Relaxed structures from a DFT study of the aqueous oxidation of the Si-Si bond of Si(OH)3-SiH3 (a cluster model of silicon) by HOCl; 3 further explicit waters

They can include metastable forms and fragments. Learned potentials proposed many of the starting structures.

The reactants' complex (1 Cl, 13 H, 7 O and 2 Si atoms, singlet), relaxed in B3LYP-D4 in a continuum of water:
23
pbc="F F F"
O -0.178 -1.725 -0.688
Si -0.818 -0.335 -1.259
O 0.305 0.811 -1.595
O -1.804 0.359 -0.104
Si -1.997 -0.804 -3.225
O 2.584 0.946 -0.053
Cl 3.567 -0.436 -0.234
O 0.613 -1.885 1.861
O 1.448 0.72 2.243
O -0.827 2.047 1.848
H 0.133 -1.791 0.261
H 1.127 0.871 -1.054
H -2.525 -0.178 0.262
H -3.174 -1.665 -2.929
H -1.13 -1.512 -4.203
H -2.483 0.454 -3.851
H 2.196 0.87 0.891
H 0.96 -0.992 2.093
H 1.368 -2.484 1.963
H 1.922 1.033 3.029
H 0.617 1.274 2.165
H -0.686 2.921 1.451
H -1.217 1.498 1.127

The products' complex (1 Cl, 13 H, 7 O and 2 Si atoms, singlet), relaxed in B3LYP-D4 in a continuum of water:
23
pbc="F F F"
O 0.045 -1.674 -0.29
Si -0.544 -0.251 -0.866
O -1.329 0.443 0.399
O 0.605 0.769 -1.369
Si -2.142 -0.201 -3.594
O -1.564 -0.531 -2.086
Cl 3.395 0.841 -0.136
O -0.077 2.002 2.272
O 1.971 0.499 2.442
O 1.027 -1.862 2.27
H 0.456 -2.306 -0.901
H -2.095 -0.006 0.789
H 1.506 0.788 -0.948
H -2.064 -1.435 -4.409
H -3.553 0.234 -3.476
H -1.333 0.871 -4.221
H 2.495 0.622 1.579
H -0.593 1.535 1.572
H 0.127 2.878 1.907
H 1.166 1.148 2.393
H 1.584 -0.461 2.416
H 0.296 -2.024 2.887
H 0.623 -1.878 1.369

An intermediate (1 Cl, 13 H, 7 O and 2 Si atoms, singlet), relaxed in B3LYP-D4 in a continuum of water:
23
pbc="F F F"
O 0.459 -0.793 1.125
Si 0.58 -1.467 -0.533
O -1.105 -1.623 -0.544
O 1.564 -2.694 0.058
Si 1.515 0.538 -1.337
O 0.468 -2.251 -2.235
Cl 1.929 -2.539 -3.059
O -2.916 0.228 0.314
O -0.166 3.374 1.317
O -1.056 0.989 1.923
H 1.281 -0.839 1.635
H -1.456 -1.998 -1.366
H 1.88 -3.334 -0.595
H 1.789 0.623 -2.798
H 0.577 1.655 -1.02
H 2.791 0.864 -0.634
H -3.664 -0.219 0.739
H -1.881 0.803 1.353
H -2.331 -0.496 -0.029
H 0.299 3.334 0.464
H 0.499 3.693 1.948
H -0.356 0.246 1.591
H -0.702 1.905 1.683
